Relaxed structures: Y3ScO6

The amount of Mn in Y3ScO6 was varied, by putting it in place of one Y atom in cells of 40 and 20 atoms. In each cell the atoms and the lattice relaxed.

Y3ScO6 (R-3), relaxed in LDA (Quantum ESPRESSO):
{"group": "R-3", "cell": {"a": 9.317, "c": 10.788}, "sites": [["O", "18f", 0.0275, 0.2096, 0.4037], ["O", "18f", 0.028, 0.1859, 0.8797], ["Sc", "3a", 0, 0, 0], ["Sc", "3b", 0, 0, 0.5], ["Y", "18f", 0.0414, 0.2671, 0.2054]]}

Mn substituting for Y in Y3ScO6 (R-3), 8.33% Mn, spin-polarized, relaxed in HSE06 (our DFT code):
40
Lattice="4.6793 2.7321 -7.2621 -4.6483 2.704 -7.2525 0.0089 5.4146 7.2494" pbc="T T T"
O 1.84 5.239 -10.205
O -0.709 7.135 -10.123
O -1.037 3.786 -10.014
Sc 0.037 5.412 -9.041
O 1.136 6.956 -8.058
O -1.804 5.684 -8.028
O 0.972 3.989 -7.935
O -3.649 3.987 -5.992
O 0.624 9.326 -5.969
O 3.097 2.932 -5.914
Y 0.875 3.268 -5.92
Y -2.276 5.752 -5.882
Y 1.467 7.254 -5.91
Y -2.331 2.367 -5.089
Y 3.827 4.896 -5.014
O -0.57 6.919 -4.961
Y -1.391 8.983 -4.96
O -0.971 4.146 -4.929
O 1.638 5.241 -4.862
Sc -0.002 5.453 -3.617
O 0.621 3.924 -2.314
O -1.601 5.679 -2.306
Y -3.803 5.946 -2.253
Y 2.307 8.513 -2.257
Y 1.49 1.812 -2.209
O 0.765 6.823 -2.108
Mn -0.991 7.404 -1.464
O -0.566 1.468 -1.358
Y -1.433 3.548 -1.411
Y 2.279 5.11 -1.375
O 3.66 6.889 -1.372
O -2.861 7.83 -1.236
Sc 4.659 8.127 -0.001
O -0.668 7.134 0.593
O -1.083 3.915 0.734
O 1.868 5.208 0.77
Sc 0.018 5.429 1.763
O 0.732 3.719 2.846
O -1.819 5.641 2.821
O 1.119 6.89 2.872

Mn substituting for Y in Y3ScO6 (R-3), 8.33% Mn, spin-polarized, relaxed in PBEsol (our DFT code):
40
Lattice="4.6713 2.7235 -7.2188 -4.6294 2.6961 -7.202 0.0028 5.394 7.2009" pbc="T T T"
O 1.832 5.225 -10.157
O -0.7 7.112 -10.057
O -1.02 3.741 -9.927
Sc 0.045 5.397 -8.98
O -1.792 5.665 -7.978
O 1.136 6.937 -8.011
O 1.012 4.007 -7.872
O -3.633 3.979 -5.963
O 3.093 2.922 -5.868
Y 0.878 3.261 -5.873
Y 1.468 7.223 -5.872
O 0.621 9.286 -5.935
Y -2.264 5.735 -5.84
Y -2.321 2.359 -5.073
Y 3.823 4.881 -4.99
O -0.966 4.131 -4.894
O -0.561 6.896 -4.931
Y -1.383 8.949 -4.922
O 1.64 5.219 -4.821
Sc -0.003 5.441 -3.587
O 0.618 3.902 -2.3
O -1.598 5.657 -2.284
Y 2.294 8.484 -2.253
Y 1.484 1.801 -2.185
Y -3.791 5.93 -2.232
O 0.766 6.801 -2.085
Mn -0.995 7.387 -1.453
O -0.57 1.461 -1.36
Y -1.435 3.53 -1.41
Y 2.273 5.092 -1.378
O 3.642 6.867 -1.377
O -2.858 7.802 -1.21
Sc 4.633 8.095 -0.009
O -0.664 7.108 0.575
O -1.081 3.896 0.727
O 1.87 5.194 0.763
Sc 0.018 5.41 1.744
O 0.733 3.708 2.822
O -1.815 5.623 2.794
O 1.115 6.868 2.853

Mn substituting for Y in Y3ScO6 (R-3), 8.33% Mn, spin-polarized, relaxed in r2SCAN (our DFT code):
40
Lattice="4.696 2.7387 -7.2624 -4.6585 2.7122 -7.2482 0.0043 5.4267 7.2463" pbc="T T T"
O 1.84 5.255 -10.215
O -0.708 7.148 -10.123
O -1.029 3.776 -9.998
Sc 0.041 5.426 -9.038
O 1.136 6.974 -8.057
O -1.803 5.696 -8.024
O 0.994 4.016 -7.925
O -3.657 4.001 -5.997
O 0.625 9.345 -5.972
O 3.108 2.939 -5.911
Y 0.881 3.279 -5.911
Y -2.279 5.768 -5.876
Y 1.474 7.268 -5.908
Y -2.336 2.373 -5.099
Y 3.842 4.909 -5.019
O -0.568 6.937 -4.958
Y -1.394 9.004 -4.956
O -0.972 4.155 -4.924
O 1.647 5.253 -4.852
Sc -0.003 5.47 -3.611
O 0.622 3.929 -2.316
O -1.609 5.689 -2.308
Y 2.309 8.533 -2.262
Y 1.492 1.814 -2.201
Y -3.813 5.963 -2.247
O 0.769 6.841 -2.103
Mn -0.994 7.433 -1.458
O -0.572 1.471 -1.361
Y -1.441 3.555 -1.418
Y 2.286 5.123 -1.383
O 3.667 6.906 -1.378
O -2.874 7.851 -1.224
Sc 4.664 8.144 -0.006
O -0.67 7.148 0.581
O -1.083 3.924 0.729
O 1.875 5.226 0.767
Sc 0.018 5.441 1.758
O 0.735 3.734 2.844
O -1.823 5.654 2.817
O 1.117 6.908 2.872

Mn substituting for Y in Y3ScO6 (R-3), 8.33% Mn, spin-polarized, relaxed in r2SCAN+rVV10 (our DFT code):
40
Lattice="4.6883 2.732 -7.2378 -4.6473 2.7076 -7.2205 0.0007 5.4125 7.2191" pbc="T T T"
O 1.832 5.246 -10.186
O -0.707 7.128 -10.089
O -1.02 3.754 -9.953
Sc 0.041 5.415 -9.006
O -1.796 5.681 -7.993
O 1.131 6.959 -8.029
O 1.001 4.015 -7.891
O -3.647 3.996 -5.979
O 0.622 9.32 -5.954
O 3.103 2.931 -5.889
Y 0.882 3.271 -5.884
Y -2.272 5.756 -5.852
Y 1.471 7.248 -5.888
Y -2.329 2.368 -5.088
Y 3.837 4.898 -5.006
O -0.97 4.145 -4.904
O -0.565 6.922 -4.939
Y -1.39 8.983 -4.937
O 1.647 5.239 -4.83
Sc -0.003 5.46 -3.593
O 0.62 3.916 -2.308
O -1.608 5.674 -2.3
Y 2.3 8.512 -2.259
Y 1.487 1.808 -2.188
Y -3.805 5.952 -2.237
O 0.768 6.824 -2.092
Mn -0.992 7.425 -1.454
O -0.574 1.467 -1.359
Y -1.442 3.546 -1.419
Y 2.281 5.11 -1.382
O 3.657 6.889 -1.38
O -2.871 7.834 -1.212
Sc 4.65 8.123 -0.011
O -0.67 7.127 0.573
O -1.079 3.913 0.723
O 1.873 5.217 0.763
Sc 0.017 5.428 1.747
O 0.735 3.728 2.834
O -1.82 5.637 2.805
O 1.11 6.892 2.864

Mn substituting for Y in Y3ScO6 (R-3), 16.7% Mn, spin-polarized, relaxed in HSE06 (our DFT code):
20
Lattice="4.6316 2.7156 3.5705 -4.6126 2.6602 3.5872 -0.0386 -5.4203 3.6119" pbc="T T T"
Sc 4.571 2.74 3.614
O -0.69 1.675 4.144
O 1.82 -0.211 4.276
O -1.062 -1.73 4.443
Y 2.243 -2.355 4.948
O -4.04 1.14 4.875
O 3.031 2.924 4.918
Y 0.853 3.229 4.895
Y -3.173 -0.96 4.97
O 0.719 -4.031 5.093
Sc 0.012 -0.037 5.372
Y -2.355 2.342 5.734
Mn -1.014 -3.38 5.8
O 4.048 -1.254 5.818
Y 3.195 0.81 5.82
O -0.988 4.123 5.828
O -2.868 -2.973 6.082
O -1.826 0.224 6.368
O 1.076 1.484 6.391
O 0.896 -1.469 6.494

Mn substituting for Y in Y3ScO6 (R-3), 16.7% Mn, spin-polarized, relaxed in PBEsol (our DFT code):
20
Lattice="4.6131 2.6999 3.5295 -4.6085 2.6483 3.562 -0.0426 -5.4078 3.5901" pbc="T T T"
Sc 4.534 2.73 3.581
O -0.684 1.662 4.097
O 1.806 -0.215 4.22
O -1.063 -1.762 4.426
O -4.049 1.115 4.832
Y 2.224 -2.356 4.895
Y -3.177 -0.975 4.943
O 3.013 2.901 4.892
Y 0.844 3.22 4.86
O 0.708 -4.02 5.067
Sc 0.006 -0.042 5.322
Y -2.36 2.326 5.659
Mn -1.021 -3.363 5.766
O 4.024 -1.266 5.753
Y 3.17 0.786 5.762
O -1.005 4.104 5.765
O -2.873 -2.966 6.079
O -1.829 0.218 6.303
O 1.06 1.475 6.33
O 0.925 -1.438 6.453

Mn substituting for Y in Y3ScO6 (R-3), 16.7% Mn, spin-polarized, relaxed in r2SCAN (our DFT code):
20
Lattice="4.6405 2.7168 3.5603 -4.6307 2.666 3.5854 -0.0392 -5.4366 3.6128" pbc="T T T"
Sc 4.571 2.744 3.608
O -0.691 1.67 4.132
O 1.818 -0.212 4.259
O -1.062 -1.75 4.446
Y 2.243 -2.366 4.938
O -4.062 1.133 4.866
O 3.034 2.925 4.915
Y 0.851 3.236 4.895
Y -3.188 -0.972 4.973
O 0.719 -4.043 5.094
Sc 0.008 -0.042 5.363
Y -2.368 2.343 5.712
Mn -1.019 -3.387 5.801
O 4.052 -1.267 5.807
Y 3.196 0.801 5.807
O -1.002 4.13 5.815
O -2.882 -2.981 6.101
O -1.834 0.219 6.357
O 1.068 1.484 6.381
O 0.91 -1.459 6.495

Mn substituting for Y in Y3ScO6 (R-3), 16.7% Mn, spin-polarized, relaxed in LDA (Quantum ESPRESSO):
20
Lattice="4.5761 2.6748 3.4836 -4.5774 2.6257 3.5218 -0.0433 -5.3673 3.5524" pbc="T T T"
Sc 4.492 2.706 3.536
O -0.673 1.646 4.046
O 1.786 -0.216 4.157
O -1.053 -1.764 4.386
Y 2.2 -2.34 4.833
O -4.03 1.093 4.77
Y 0.836 3.196 4.812
Y -3.158 -0.979 4.892
O 2.992 2.881 4.85
O 0.695 -3.989 5.016
Sc 0.002 -0.044 5.25
Y -2.346 2.302 5.57
Mn -1.015 -3.342 5.702
O 3.987 -1.265 5.682
Y 3.138 0.77 5.689
O -1.008 4.07 5.694
O -2.853 -2.945 6.038
O -1.818 0.214 6.221
O 1.047 1.458 6.251
O 0.93 -1.413 6.385

Mn substituting for Y in Y3ScO6 (R-3), 16.7% Mn, spin-polarized, relaxed in r2SCAN+rVV10 (our DFT code):
20
Lattice="4.6295 2.7057 3.5412 -4.6259 2.6595 3.5709 -0.0383 -5.4255 3.6009" pbc="T T T"
Sc 4.556 2.736 3.591
O -0.689 1.658 4.111
O 1.81 -0.214 4.233
O -1.059 -1.76 4.432
O -4.061 1.123 4.842
Y 2.236 -2.364 4.914
O 3.025 2.912 4.898
Y 0.849 3.228 4.879
Y -3.188 -0.975 4.956
O 0.718 -4.035 5.078
Sc 0.004 -0.045 5.335
Y -2.366 2.334 5.675
Mn -1.014 -3.37 5.783
O 4.04 -1.27 5.779
Y 3.184 0.792 5.777
O -1.007 4.117 5.785
O -2.877 -2.971 6.095
O -1.832 0.215 6.327
O 1.06 1.476 6.352
O 0.911 -1.455 6.472
